Relaxed structures from a DFT study of Al on Ta's site paired with one Ta vacancy in Al3Ta (I4/mmm)

They can include metastable forms and reference structures, such as a clean host or a free molecule. Learned potentials proposed many of the starting structures, and made any amorphous part.

A periodic cell (Al82Ta25), relaxed in r2SCAN:
107
Lattice="-11.5058 0 0 0 11.5058 0 5.7529 -5.7529 -12.7565" pbc="T T T"
Al 0.014 0 -12.754
Al 0.006 -3.846 -12.719
Al 3.847 -3.838 -12.727
Ta -5.726 -1.925 -12.746
Ta -1.907 -1.921 -12.73
Ta 1.916 -1.944 -12.72
Al -0.002 3.822 -12.735
Ta 1.918 5.747 -12.742
Ta -1.914 5.751 -12.722
Al -3.828 -1.838 -10.672
Al -3.83 1.911 -10.66
Al -5.759 -3.831 -10.644
Al -1.908 -3.842 -10.649
Al 1.959 -3.843 -10.594
Al 0.014 -1.871 -10.617
Al 3.853 -1.91 -10.606
Al -5.761 0.015 -10.637
Al -1.899 0.045 -10.649
Al 1.948 0.002 -10.624
Al 0.025 1.924 -10.644
Al 3.839 1.92 -10.636
Al -5.756 3.816 -10.628
Al -1.914 3.808 -10.613
Al 1.937 3.841 -10.612
Al -3.813 5.688 -10.622
Al -0.019 5.717 -10.582
Al 3.86 5.733 -10.598
Al -3.807 -3.755 -8.661
Al -1.887 -1.813 -8.599
Al 1.899 -1.979 -8.474
Al -5.72 -1.896 -8.482
Ta -7.661 -0.003 -8.51
Ta -3.827 0.027 -8.524
Ta 0.059 0.062 -8.532
Al -5.765 1.903 -8.491
Al -1.903 1.906 -8.486
Al 1.947 1.93 -8.497
Ta -7.658 3.833 -8.509
Ta -3.842 3.774 -8.511
Ta 0.003 3.828 -8.501
Al -5.704 5.733 -8.466
Al 1.893 5.81 -8.473
Ta -7.593 7.665 -8.508
Al -2.001 5.761 -8.392
Al -0.247 7.687 -8.365
Al -7.616 -1.932 -6.4
Al 0 -1.895 -6.417
Al -5.678 -0.071 -6.375
Al -2.001 -0.12 -6.409
Al 1.949 -0.005 -6.386
Al -7.645 1.9 -6.375
Al -3.836 1.881 -6.363
Al 0.005 1.884 -6.365
Al -5.739 3.827 -6.377
Al -1.923 3.785 -6.38
Al 1.915 3.854 -6.388
Al -7.623 5.761 -6.393
Al -0.103 5.777 -6.376
Al -5.598 7.733 -6.364
Al 1.965 7.664 -6.409
Ta -2.461 8.271 -6.422
Al -3.78 5.75 -6.339
Al -0.148 7.735 -4.476
Al -7.652 -0.017 -4.274
Al 0.036 -0.014 -4.297
Al -7.681 3.845 -4.274
Al -3.839 3.809 -4.26
Al 0.01 3.821 -4.279
Ta 1.894 5.771 -4.286
Al -7.648 7.647 -4.297
Ta -9.562 9.569 -4.275
Al -2.03 -1.839 -4.159
Al -3.883 0.027 -4.249
Ta -9.565 1.914 -4.244
Ta -5.772 1.923 -4.231
Ta -1.916 1.877 -4.236
Ta -5.762 5.712 -4.232
Ta -1.931 5.689 -4.233
Al -3.829 7.614 -4.198
Ta -5.726 9.56 -4.24
Al 0.006 5.75 -2.165
Al -9.592 7.656 -2.171
Al 0.036 9.56 -2.163
Al -9.573 -0.004 -2.144
Al -5.768 0.004 -2.123
Al -1.918 0.041 -2.096
Al -7.67 1.916 -2.127
Al -3.849 1.92 -2.117
Al 0.026 1.91 -2.14
Al -9.586 3.833 -2.138
Al -5.762 3.821 -2.117
Al -1.908 3.814 -2.111
Al -3.843 5.712 -2.117
Al -7.671 5.752 -2.139
Al -5.756 7.639 -2.127
Al -1.912 7.606 -2.12
Al -7.657 9.562 -2.13
Al -3.888 9.578 -2.086
Al -9.58 1.91 0.001
Al -1.91 5.727 -0.003
Al -9.582 5.765 -0.035
Ta -7.664 7.667 -0.018
Ta -3.816 7.667 -0.021
Ta -0.01 7.672 -0.047
Al -9.575 9.569 -0.02
Al -1.912 9.589 -0.01
Ta -11.49 11.491 -0.012

A periodic cell (Al82Ta25), relaxed in r2SCAN:
107
Lattice="-11.5058 0 0 0 11.5058 0 5.7529 -5.7529 -12.7565" pbc="T T T"
Al -3.836 3.828 -12.752
Al -3.836 -3.838 -12.709
Al 0.006 -3.837 -12.742
Al 3.828 -3.837 -12.743
Ta -5.745 -1.928 -12.72
Ta -1.927 -1.928 -12.72
Ta -5.745 5.76 -12.738
Ta -1.927 5.76 -12.738
Al -5.79 -3.828 -10.612
Al -1.882 -3.828 -10.611
Al 1.917 -3.826 -10.627
Al -3.836 -1.864 -10.62
Al 0.001 -1.904 -10.613
Al 3.834 -1.904 -10.613
Al -5.767 0.004 -10.622
Al -1.904 0.004 -10.621
Al 1.917 0.007 -10.641
Al -3.836 1.918 -10.645
Al 0.006 1.922 -10.648
Al 3.828 1.922 -10.648
Al -5.768 3.829 -10.627
Al -1.903 3.829 -10.627
Al 1.917 3.834 -10.645
Al -3.836 5.718 -10.612
Al 0.003 5.743 -10.623
Al 3.831 5.742 -10.624
Ta -7.67 -3.822 -8.485
Al -3.838 -3.76 -8.463
Ta 0 -3.822 -8.485
Al 1.917 -1.908 -8.489
Ta -3.835 0.034 -8.518
Ta 0.011 0.011 -8.509
Ta 3.823 0.011 -8.51
Al -5.77 1.922 -8.505
Al -1.901 1.922 -8.505
Al 1.917 1.917 -8.511
Ta -3.836 3.813 -8.52
Ta 0.011 3.83 -8.527
Ta 3.823 3.829 -8.527
Al -5.732 5.764 -8.471
Al -1.94 5.766 -8.471
Al 1.917 5.754 -8.497
Al -5.736 -1.892 -8.412
Al -1.937 -1.894 -8.411
Al -7.699 -1.901 -6.376
Al 0.027 -1.902 -6.376
Al -5.705 -0.021 -6.403
Al -1.967 -0.021 -6.403
Al 1.917 0.016 -6.371
Al -7.662 1.902 -6.381
Al -3.835 1.912 -6.384
Al -0.01 1.902 -6.381
Al -5.761 3.822 -6.403
Al -1.911 3.823 -6.403
Al 1.917 3.829 -6.389
Al -7.657 5.75 -6.385
Al -3.836 5.747 -6.368
Al -0.014 5.75 -6.385
Al 1.917 7.65 -6.354
Al -5.685 7.726 -6.351
Al -1.987 7.726 -6.352
Al -5.78 -1.867 -4.262
Al -1.893 -1.869 -4.262
Al -7.681 0.007 -4.266
Al -3.835 -0.02 -4.327
Al 0.009 0.006 -4.266
Al -7.686 3.813 -4.266
Al -3.836 3.819 -4.287
Al 0.014 3.813 -4.267
Ta -5.775 5.694 -4.265
Ta -1.897 5.695 -4.266
Al -7.666 7.638 -4.274
Al -0.004 7.638 -4.275
Ta -9.589 1.925 -4.242
Ta -5.755 1.914 -4.246
Ta -1.916 1.915 -4.246
Ta 1.917 5.724 -4.249
Ta -3.837 7.749 -4.219
Ta -9.588 9.567 -4.242
Al -3.836 5.72 -2.153
Al -9.589 0.014 -2.135
Al -5.776 0.044 -2.118
Al -1.896 0.043 -2.119
Al -7.687 1.923 -2.122
Al -3.836 1.923 -2.137
Al 0.015 1.923 -2.122
Al -9.589 3.821 -2.114
Al -5.759 3.819 -2.112
Al -1.912 3.819 -2.112
Al -7.684 5.726 -2.128
Al 0.012 5.726 -2.128
Al -9.588 7.643 -2.148
Al -5.77 7.628 -2.141
Al -1.901 7.628 -2.142
Al -7.698 9.595 -2.131
Al -3.836 9.591 -2.125
Al 0.027 9.594 -2.132
Al -5.764 9.592 -0.054
Al -1.907 9.592 -0.054
Ta -3.836 -0.018 -0.045
Ta -3.836 3.834 0
Al -5.755 5.742 -0.012
Al -1.917 5.742 -0.011
Al -9.589 5.758 0
Ta -7.657 7.672 -0.034
Ta -3.836 7.672 -0.049
Ta -0.015 7.672 -0.034

A periodic cell (Al82Ta25), relaxed in r2SCAN:
107
Lattice="-11.5058 0 0 0 11.5058 0 5.7529 -5.7529 -12.7565" pbc="T T T"
Al -0.028 -0.009 -12.755
Al 3.843 3.862 -12.755
Al -3.846 -3.826 -12.69
Al 3.836 -3.828 -12.749
Al -3.843 -0.001 -12.749
Al 3.842 -0.007 -12.731
Al 1.907 -3.826 -10.658
Al 1.904 0.011 -10.656
Al -3.845 1.928 -10.658
Al -0.008 1.931 -10.662
Al 3.824 1.931 -10.656
Al 1.904 3.842 -10.662
Al -5.772 -3.824 -10.641
Al -1.915 -3.823 -10.648
Al -3.847 -1.899 -10.641
Al -0.013 -1.902 -10.641
Al 3.828 -1.902 -10.636
Al -5.769 0.007 -10.636
Al -1.921 0.004 -10.642
Al -5.769 3.848 -10.641
Al -1.917 3.845 -10.648
Al -3.848 5.75 -10.648
Al -0.01 5.751 -10.648
Al 3.831 5.755 -10.642
Al -1.977 5.811 -8.578
Ta 0.008 -3.831 -8.55
Ta 3.803 -3.827 -8.548
Al -5.716 -1.955 -8.506
Al -1.989 -1.967 -8.539
Al 1.905 -1.892 -8.511
Ta -3.844 0.032 -8.549
Ta -0.008 0.012 -8.536
Ta 3.816 0.018 -8.527
Al -5.779 1.929 -8.511
Al -1.911 1.925 -8.537
Al 1.906 1.929 -8.535
Ta -3.84 3.827 -8.55
Ta -0.004 3.838 -8.537
Ta 3.822 3.843 -8.536
Al 1.91 5.746 -8.537
Al -5.705 5.823 -8.539
Al -3.862 -1.711 -6.519
Al -3.829 5.552 -6.507
Al -5.961 7.697 -6.518
Al -1.718 7.663 -6.508
Al -7.726 -1.866 -6.417
Al 0.012 -1.872 -6.421
Al -1.902 0.032 -6.404
Al 1.903 0.03 -6.387
Al -5.806 0.054 -6.417
Al -7.702 1.931 -6.387
Al -3.845 1.922 -6.382
Al 0.001 1.923 -6.398
Al -5.8 3.822 -6.42
Al -1.886 3.812 -6.413
Al 1.912 3.833 -6.398
Al -7.704 5.737 -6.404
Al 0.022 5.72 -6.413
Al 1.912 7.679 -6.382
Al -3.855 7.689 -5.378
Ta 1.895 -1.889 -4.265
Al -7.605 -0.067 -4.271
Al -3.978 -0.092 -4.308
Al -0.03 0.004 -4.277
Ta -5.782 1.939 -4.265
Ta -1.934 1.912 -4.27
Ta 1.908 1.926 -4.268
Al -3.838 3.827 -4.305
Al -0.013 3.847 -4.276
Al -7.676 3.864 -4.277
Ta -5.699 5.832 -4.271
Ta -1.966 5.8 -4.271
Ta 1.922 5.768 -4.27
Al 0.007 7.673 -4.305
Al -7.579 7.813 -4.308
Ta -1.998 9.532 -4.272
Al -3.828 7.662 -3.094
Al -9.6 0.036 -2.153
Al -7.708 1.928 -2.153
Al -3.843 1.922 -2.16
Al -9.594 7.677 -2.16
Al -1.892 0.049 -2.148
Al -5.802 0.056 -2.136
Al 0.012 1.924 -2.145
Al -9.596 3.822 -2.145
Al -5.807 3.812 -2.134
Al -1.879 3.803 -2.142
Al -7.721 5.726 -2.148
Al 0.032 5.714 -2.142
Al -7.728 9.636 -2.136
Al 0.022 9.641 -2.134
Al -3.831 5.512 -2.04
Al -5.994 7.659 -2.042
Al -1.678 7.665 -2.04
Al -3.825 9.828 -2.042
Ta -3.85 7.685 -0.094
Al -5.783 9.617 -0.054
Ta -7.694 0.022 -0.011
Ta -3.843 0.029 -0.006
Ta 0.001 0.021 -0.006
Al -5.774 1.927 -0.012
Ta -11.503 3.832 -0.001
Ta -7.693 3.833 -0.006
Ta -3.843 3.824 -0.001
Ta -11.496 7.677 -0.001
Ta -7.7 7.678 -0.006
Al -9.598 9.608 -0.012
